Relaxed surfaces of CaAu8Bi3 (R3m)

Miller indices refer to the conventional cell with roughly a = 5.7 Å, c = 28.1 Å. A slab's termination, or an adsorbate's site, needn't be the most stable one. Unless it was free, the lattice is the bulk crystal's, which may come from another functional.

A (0001) slab (16 Au, 6 Bi and 2 Ca atoms), relaxed in r2SCAN+rVV10 with the first 12 atoms held:
24
Lattice="5.636 0 0 -2.818 4.881 0 0 0 31.6172" pbc="T T F"
Ca 2.818 1.627 12.032
Au 0 0 12.627
Bi 0 3.254 13.335
Au 1.419 0.819 14.905
Au 4.217 0.819 14.905
Au 2.818 3.242 14.905
Bi 0 3.254 16.713
Au 2.818 1.627 17.257
Bi 0 0 17.705
Au 2.818 0.006 19.577
Au 1.414 2.438 19.577
Au 4.222 2.438 19.577
Bi 0 0 7.628
Au 0 3.254 8.071
Bi 2.818 1.627 8.457
Au 0 1.627 10.377
Au -1.409 4.067 10.377
Au 1.409 4.067 10.377
Ca 0 0 21.235
Au 0 3.254 21.789
Bi 2.818 1.627 23.145
Au 0 1.599 24.033
Au -1.433 4.081 24.033
Au 1.433 4.081 24.033

A (0001) slab (16 Au, 6 Bi and 2 Ca atoms), relaxed in r2SCAN+rVV10 with the first 12 atoms held:
24
Lattice="5.636 0 0 -2.818 4.881 0 0 0 31.5532" pbc="T T F"
Au -1.399 2.446 12.04
Au 1.399 2.446 12.04
Au 0 4.869 12.04
Bi 0 0 13.849
Au 0 3.254 14.393
Bi 2.818 1.627 14.84
Au 0 1.633 16.713
Au -1.404 4.065 16.713
Au 1.404 4.065 16.713
Ca 2.818 1.627 18.37
Au 0 0 18.965
Bi 0 3.254 19.674
Au 1.383 0.798 7.542
Au 4.253 0.798 7.542
Au 2.818 3.284 7.542
Ca 0 3.254 9.06
Au 2.818 1.627 9.758
Bi 0 0 10.605
Au 1.412 0.815 21.246
Au 4.224 0.815 21.246
Au 2.818 3.25 21.246
Bi 0 3.254 23.058
Au 2.818 1.627 23.548
Bi 0 0 23.96

A (01-12) slab (24 Au, 9 Bi and 3 Ca atoms), relaxed in r2SCAN+rVV10 with the first 14 atoms held:
36
Lattice="5.636 0 0 0 9.7611 0 0 0 28.748" pbc="T T F"
Bi 0 3.177 12.034
Bi 2.818 8.276 12.112
Au 0 9.752 12.646
Au 2.818 4.944 12.653
Bi 2.818 1.699 13.238
Ca 0 6.505 13.211
Au 2.818 6.523 14.943
Au 1.399 8.944 14.93
Au 4.237 8.944 14.93
Au 0 1.67 14.953
Au 1.404 4.127 14.962
Au 4.232 4.127 14.962
Bi 2.818 1.55 16.636
Bi 0 6.649 16.714
Bi 0 0.005 7.591
Au 0 6.941 7.911
Au 2.818 0.893 7.991
Bi 0 4.188 8.403
Ca 2.818 7.85 8.685
Au 2.818 3.331 9.568
Au 1.399 0.998 10.374
Au 4.237 0.998 10.374
Au 1.425 5.676 10.396
Au 4.211 5.676 10.396
Au 0 8.174 10.411
Au 0 3.283 17.261
Au 2.818 8.172 17.298
Bi 0 0.014 17.771
Ca 2.818 4.901 18.056
Au 1.43 2.501 19.542
Au 4.206 2.501 19.542
Au 0 4.968 19.485
Au 1.421 7.382 19.621
Au 4.215 7.382 19.621
Au 2.818 0.118 19.945
Bi 0 9.612 20.978

A (10-11) slab (24 Au, 9 Bi and 3 Ca atoms), relaxed in r2SCAN+rVV10 with the first 12 atoms held:
36
Lattice="5.636 0 0 -2.818 9.3454 0 0 0 28.5485" pbc="T T F"
Bi 0 5.174 12.316
Au 2.818 3.395 12.643
Au -1.414 8.136 12.622
Au 1.414 8.136 12.622
Bi 0 1.848 12.904
Au 2.818 5.993 13.824
Ca 2.818 0.848 14.733
Au 1.419 3.817 15.029
Au 4.217 3.817 15.029
Au 2.818 8.56 15.017
Bi 0 6.717 15.348
Au 0 1.716 16.232
Bi 3.064 5.337 7.396
Bi 2.718 1.026 7.649
Au -1.231 7.741 7.845
Au 1.57 7.759 7.848
Au -0.417 2.2 8.011
Au 0.042 5.021 8.695
Au 1.706 2.868 9.669
Ca 0.059 0.017 9.994
Au 0.094 7.532 10.278
Au 4.464 3.088 10.47
Bi 2.731 5.712 10.504
Au 2.803 0.864 11.318
Bi 2.82 6.102 17.139
Au -1.154 9.134 17.256
Bi 2.848 2.735 17.495
Au 0.041 4.259 17.491
Au 1.649 8.916 17.707
Au -0.134 6.922 18.643
Ca -0.012 1.845 19.576
Au 1.473 4.917 19.826
Au 2.533 0.038 19.946
Au -1.359 4.796 19.905
Bi 2.925 7.629 20.115
Au 2.823 2.594 20.581
